Relaxed structures: P63/mmc MnSb(10-10) on Cmc21 ZrGeTe4(010)

2 cells of MnSb(10-10) on 1 of ZrGeTe4(010), with [1-210] along [100]; the film is strained by −3.1% and −3.8% in the plane and +3.8% along its normal. The learned potential PET-MAD placed the film on the substrate, for up to three pairs of terminations. DFT then relaxed up to 6 Å on each side of the interface, with the rest of the substrate held and the rest of the film rigid, and the same atoms of each slab alone.

The interface (6 Ge, 16 Mn, 16 Sb, 24 Te and 6 Zr atoms), relaxed in r2SCAN+rVV10:
68
Lattice="3.9951 0 0 0 11.0912 0 0 0 53.76" pbc="T T F"
Te 0.006 10.726 7.439
Te 0.002 2.08 8.677
Te 1.993 8.044 9.034
Zr 1.999 0.023 9.56
Te 1.996 4.697 10.679
Ge 3.994 7.691 10.795
Ge 1.997 2.131 11.479
Te 0.003 10.258 11.598
Zr 0 5.552 12.705
Te 0 2.52 13.223
Te 1.998 7.613 13.555
Te 1.998 5.219 14.888
Te 1.998 10.764 15.481
Te 1.998 2.068 16.815
Te 0 8.065 17.147
Zr 0 0.006 17.665
Te 0 4.695 18.799
Ge 1.998 7.665 18.898
Ge 0 2.119 19.6
Te 1.998 10.241 19.699
Zr 1.998 5.552 20.832
Te 1.998 2.52 21.351
Te 0 7.613 21.683
Te 0 5.219 23.016
Te 0 10.764 23.609
Te 0 2.068 24.942
Te 1.998 8.065 25.275
Zr 1.998 11.089 25.787
Te 2.001 4.729 26.948
Ge 0.001 7.723 27.067
Ge 1.998 2.149 27.711
Te 0 10.283 27.82
Zr 0.004 5.517 28.983
Te 0 2.499 29.505
Te 2.002 7.528 29.676
Te 0.028 5.065 31.831
Sb 2.022 2.105 32.825
Sb 2.021 7.945 32.767
Mn 0.023 3.619 34.016
Mn 0.024 6.486 33.999
Mn 0.025 9.198 34.087
Mn 0.024 0.903 34.154
Sb 2.022 5.056 35.318
Sb 2.022 10.586 35.283
Sb 0.025 7.768 36.445
Sb 0.026 2.332 36.47
Mn 2.023 0.905 37.707
Mn 2.023 3.67 37.732
Mn 2.023 6.438 37.733
Mn 2.023 9.191 37.712
Sb 0.026 5.056 38.937
Sb 0.026 10.602 38.937
Sb 2.024 2.284 40.173
Sb 2.024 7.829 40.173
Mn 0.026 0.897 41.409
Mn 0.026 3.67 41.409
Mn 0.026 6.443 41.409
Mn 0.026 9.216 41.409
Sb 2.024 5.056 42.645
Sb 2.024 10.602 42.645
Sb 0.026 2.284 43.881
Sb 0.026 7.829 43.881
Mn 2.024 0.897 45.117
Mn 2.024 3.67 45.117
Mn 2.024 6.443 45.117
Mn 2.024 9.216 45.117
Sb 0.026 5.056 46.353
Sb 0.026 10.602 46.353

The strained slab of P63/mmc MnSb(10-10) alone (16 Mn and 16 Sb atoms), relaxed in r2SCAN+rVV10:
32
Lattice="3.9951 0 0 0 11.0912 0 0 0 26.88" pbc="T T F"
Sb 2.035 2.416 6.679
Sb 2.035 7.962 6.679
Mn 0.038 1.072 7.963
Mn 0.038 3.761 7.963
Mn 0.038 6.618 7.963
Mn 0.038 9.306 7.963
Sb 2.035 5.189 9.159
Sb 2.035 10.735 9.159
Sb 0.038 2.417 10.399
Sb 0.038 7.962 10.399
Mn 2.035 1.03 11.603
Mn 2.035 3.803 11.603
Mn 2.035 6.575 11.603
Mn 2.035 9.349 11.603
Sb 0.038 5.189 12.822
Sb 0.038 10.735 12.822
Sb 2.035 2.417 14.058
Sb 2.035 7.962 14.058
Mn 0.038 1.03 15.294
Mn 0.038 3.803 15.294
Mn 0.038 6.576 15.294
Mn 0.038 9.348 15.294
Sb 2.035 5.189 16.53
Sb 2.035 10.735 16.53
Sb 0.038 2.417 17.766
Sb 0.038 7.962 17.766
Mn 2.035 1.03 19.002
Mn 2.035 3.803 19.002
Mn 2.035 6.576 19.002
Mn 2.035 9.348 19.002
Sb 0.038 5.189 20.238
Sb 0.038 10.735 20.238
